Relaxed structures: Fm-3m LiF(100) on I4/mmm Ca4P2O(001)

5 cells of LiF(100) on 2 of Ca4P2O(001), with [031] along [1-10]; the film is strained by +1.1% and +1.1% in the plane and −0.5% along its normal. The learned potential PET-MAD placed the film on the substrate, for up to three pairs of terminations. DFT then relaxed up to 6 Å on each side of the interface, with the rest of the substrate held and the rest of the film rigid, and the same atoms of each slab alone.

The interface (24 Ca, 45 F, 45 Li, 6 O and 12 P atoms), relaxed in r2SCAN+rVV10:
132
Lattice="4.4829 4.4829 0 -4.4829 4.4829 0 0 0 51.84" pbc="T T F"
Ca 0.003 0.005 6.683
Ca 0.003 4.488 6.683
P 2.236 2.239 7.132
P 2.236 6.722 7.132
Ca -0.003 2.241 9.196
Ca -2.244 4.482 9.194
O -0.001 4.481 9.152
Ca 2.239 4.482 9.194
O 4.482 4.481 9.152
Ca -0.003 6.724 9.196
P -2.241 2.241 11.253
P 2.241 2.241 11.253
Ca 0 0 11.812
Ca 0 4.483 11.812
Ca -2.241 2.241 14.116
Ca 2.241 2.241 14.116
P 0 0 14.675
P 0 4.483 14.675
O -2.241 2.241 16.716
Ca 0 2.241 16.716
O 2.241 2.241 16.716
Ca -2.241 4.483 16.716
Ca 2.241 4.483 16.716
Ca 0 6.724 16.716
P 0 0 18.757
P 0 4.483 18.757
Ca -2.241 2.241 19.316
Ca 2.241 2.241 19.316
Ca 0 0 21.62
Ca 0 4.483 21.62
P -2.241 2.241 22.179
P 2.241 2.241 22.179
Ca -0.007 2.24 24.232
Ca -2.24 4.485 24.24
Ca 2.243 4.479 24.218
Ca 0.007 6.723 24.23
O 0.002 4.482 24.273
O 0.001 8.964 24.272
P 2.24 2.246 26.223
P 2.243 6.717 26.308
Ca 0.033 4.483 26.768
Ca 4.463 4.473 26.77
Li 2.202 2.268 28.772
F 1.203 4.142 29.138
F -0.43 7.776 29.148
F 0.365 1.314 29.18
F -1.301 4.938 29.193
Li -0.54 3.067 29.399
Li -3.051 4.054 29.412
Li 2.969 5.041 29.372
Li 0.448 6.012 29.385
F -2.287 2.303 29.559
Li 0.446 1.396 31.272
F 2.202 2.301 31.261
F -0.455 3.185 31.319
F -3.173 4.123 31.323
Li 1.297 4.052 31.271
Li -1.378 5.031 31.273
F 3.085 4.954 31.309
F 0.376 5.894 31.314
Li -0.532 7.686 31.271
Li -2.285 2.297 31.398
F 0.409 1.403 33.292
F -2.282 2.297 33.304
Li 2.199 2.297 33.296
Li -0.476 3.198 33.297
Li -3.184 4.104 33.299
F 1.306 4.09 33.292
F -1.387 4.99 33.292
Li 3.1 4.974 33.297
Li 0.393 5.88 33.298
F -0.491 7.675 33.293
Li 0.408 1.401 35.278
Li -2.282 2.297 35.278
F 2.201 2.297 35.278
F -0.489 3.194 35.278
F -3.179 4.09 35.278
Li 1.304 4.09 35.278
Li -1.386 4.987 35.278
F 3.097 4.987 35.278
F 0.408 5.884 35.278
Li -0.489 7.677 35.278
F 0.408 1.401 37.252
F -2.282 2.297 37.252
Li 2.201 2.297 37.252
Li -0.489 3.194 37.252
Li -3.179 4.09 37.252
F 1.304 4.09 37.252
F -1.386 4.987 37.252
Li 3.097 4.987 37.252
Li 0.408 5.884 37.252
F -0.489 7.677 37.252
Li 0.408 1.401 39.226
Li -2.282 2.297 39.226
F 2.201 2.297 39.226
F -0.489 3.194 39.226
F -3.179 4.09 39.226
Li 1.304 4.09 39.226
Li -1.386 4.987 39.226
F 3.097 4.987 39.226
F 0.408 5.884 39.226
Li -0.489 7.677 39.226
F 0.408 1.401 41.2
F -2.282 2.297 41.2
Li 2.201 2.297 41.2
Li -0.489 3.194 41.2
Li -3.179 4.09 41.2
F 1.304 4.09 41.2
F -1.386 4.987 41.2
Li 3.097 4.987 41.2
Li 0.408 5.884 41.2
F -0.489 7.677 41.2
Li 0.413 1.403 43.187
Li -2.277 2.3 43.187
F 2.203 2.297 43.175
F -0.487 3.194 43.175
F -3.177 4.09 43.175
Li 1.309 4.093 43.187
Li -1.381 4.99 43.187
F 3.099 4.987 43.175
F 0.41 5.883 43.175
Li -0.484 7.679 43.187
Li 2.202 2.297 45.109
Li -0.488 3.194 45.109
Li -3.178 4.09 45.109
Li 3.099 4.987 45.109
Li 0.409 5.883 45.109
F 0.412 1.401 45.19
F -2.278 2.298 45.19
F 1.308 4.091 45.19
F -1.382 4.987 45.19
F -0.485 7.677 45.19

The strained slab of Fm-3m LiF(100) alone (45 F and 45 Li atoms), relaxed in r2SCAN+rVV10:
90
Lattice="4.4829 4.4829 0 -4.4829 4.4829 0 0 0 30.24" pbc="T T F"
F 0.411 1.397 7.197
F -2.279 2.293 7.197
F 1.308 4.087 7.196
F -1.382 4.983 7.197
F -0.486 7.673 7.197
Li 2.203 2.292 7.256
Li -0.489 3.189 7.255
Li -3.179 4.087 7.259
Li 3.098 4.982 7.255
Li 0.41 5.878 7.256
Li 0.409 1.397 9.185
Li -2.28 2.292 9.183
F 2.204 2.293 9.197
F -0.486 3.19 9.197
F -3.176 4.086 9.196
Li 1.307 4.087 9.184
Li -1.383 4.982 9.184
F 3.1 4.983 9.197
F 0.411 5.879 9.196
Li -0.487 7.671 9.184
F 0.411 1.396 11.171
F -2.279 2.293 11.171
Li 2.202 2.292 11.171
Li -0.488 3.19 11.171
Li -3.178 4.085 11.171
F 1.307 4.086 11.171
F -1.382 4.983 11.171
Li 3.099 4.983 11.172
Li 0.408 5.879 11.172
F -0.486 7.672 11.171
Li 0.41 1.396 13.149
Li -2.279 2.293 13.149
F 2.204 2.293 13.149
F -0.486 3.189 13.149
F -3.176 4.086 13.149
Li 1.307 4.086 13.149
Li -1.383 4.983 13.149
F 3.1 4.983 13.149
F 0.41 5.879 13.149
Li -0.486 7.672 13.149
F 0.41 1.396 15.122
F -2.279 2.293 15.122
Li 2.204 2.293 15.122
Li -0.486 3.189 15.122
Li -3.176 4.086 15.122
F 1.307 4.086 15.122
F -1.383 4.983 15.122
Li 3.1 4.983 15.122
Li 0.41 5.879 15.122
F -0.486 7.672 15.122
Li 0.41 1.396 17.096
Li -2.279 2.293 17.096
F 2.204 2.293 17.096
F -0.486 3.189 17.096
F -3.176 4.086 17.096
Li 1.307 4.086 17.096
Li -1.383 4.983 17.096
F 3.1 4.983 17.096
F 0.41 5.879 17.096
Li -0.486 7.672 17.096
F 0.41 1.396 19.07
F -2.279 2.293 19.07
Li 2.204 2.293 19.07
Li -0.486 3.189 19.07
Li -3.176 4.086 19.07
F 1.307 4.086 19.07
F -1.383 4.983 19.07
Li 3.1 4.983 19.07
Li 0.41 5.879 19.07
F -0.486 7.672 19.07
F 2.206 2.292 21.046
F -0.484 3.189 21.046
F -3.174 4.086 21.046
F 3.102 4.982 21.046
F 0.412 5.879 21.046
Li 0.415 1.399 21.058
Li -2.274 2.295 21.058
Li 1.312 4.088 21.058
Li -1.378 4.985 21.058
Li -0.481 7.675 21.058
Li 2.205 2.292 22.98
Li -0.485 3.189 22.98
Li -3.175 4.086 22.98
Li 3.101 4.982 22.98
Li 0.412 5.879 22.98
F 0.414 1.397 23.06
F -2.276 2.293 23.06
F 1.311 4.086 23.06
F -1.379 4.983 23.06
F -0.482 7.673 23.06
